Relaxed structures: F-43m CdTe(110) on C2/c ZrMo2O8(001)

3 cells of CdTe(110) on 2 of ZrMo2O8(001), with [1-1-2] along [010]; the film is strained by +1.5% and −1.8% in the plane and +0.4% along its normal. The learned potential PET-MAD placed the film on the substrate, for up to three pairs of terminations. DFT then relaxed up to 6 Å on each side of the interface, with the rest of the substrate held and the rest of the film rigid, and the same atoms of each slab alone.

The strained slab of F-43m CdTe(110) alone (30 Cd and 30 Te atoms), relaxed in r2SCAN+rVV10:
60
Lattice="-4.4336 6.481 0 -9.4739 -6.481 0 0 0 34.56" pbc="T T F"
Te -11.931 1.179 6.667
Te -7.295 1.179 6.667
Te -2.66 1.179 6.667
Cd -9.612 -0.117 7.47
Cd -4.976 -0.117 7.47
Cd -0.341 -0.117 7.47
Cd -7.432 -3.895 9.094
Cd -7.229 2.586 9.094
Cd -2.594 2.586 9.094
Te -9.737 -2.261 9.224
Te -5.101 -2.261 9.224
Te -4.899 4.22 9.224
Cd -9.634 -0.586 11.491
Cd -4.998 -0.586 11.491
Te -11.942 1.035 11.491
Te -7.306 1.035 11.491
Te -2.67 1.035 11.491
Cd -4.796 5.895 11.491
Cd -7.417 -3.826 13.806
Te -9.725 -2.206 13.806
Te -5.089 -2.206 13.806
Cd -7.215 2.655 13.806
Cd -2.579 2.655 13.806
Te -4.887 4.275 13.806
Cd -9.634 -0.586 16.122
Cd -4.998 -0.586 16.122
Te -11.942 1.035 16.122
Te -7.306 1.035 16.122
Te -2.67 1.035 16.122
Cd -4.796 5.895 16.122
Cd -7.417 -3.826 18.438
Te -9.725 -2.206 18.438
Te -5.089 -2.206 18.438
Cd -7.215 2.655 18.438
Cd -2.579 2.655 18.438
Te -4.887 4.275 18.438
Cd -9.634 -0.586 20.753
Cd -4.998 -0.586 20.753
Te -11.942 1.035 20.754
Te -7.306 1.035 20.754
Te -2.67 1.035 20.754
Cd -4.796 5.895 20.753
Cd -7.417 -3.826 23.069
Te -9.725 -2.206 23.069
Te -5.089 -2.206 23.069
Cd -7.215 2.655 23.069
Cd -2.579 2.655 23.069
Te -4.887 4.275 23.069
Te -11.954 0.98 25.336
Te -7.318 0.98 25.336
Te -2.682 0.98 25.336
Cd -9.648 -0.655 25.466
Cd -5.013 -0.655 25.466
Cd -4.81 5.826 25.466
Cd -7.395 -3.358 27.09
Cd -7.193 3.123 27.09
Cd -2.557 3.123 27.09
Te -9.715 -2.061 27.893
Te -5.079 -2.061 27.893
Te -4.877 4.42 27.893
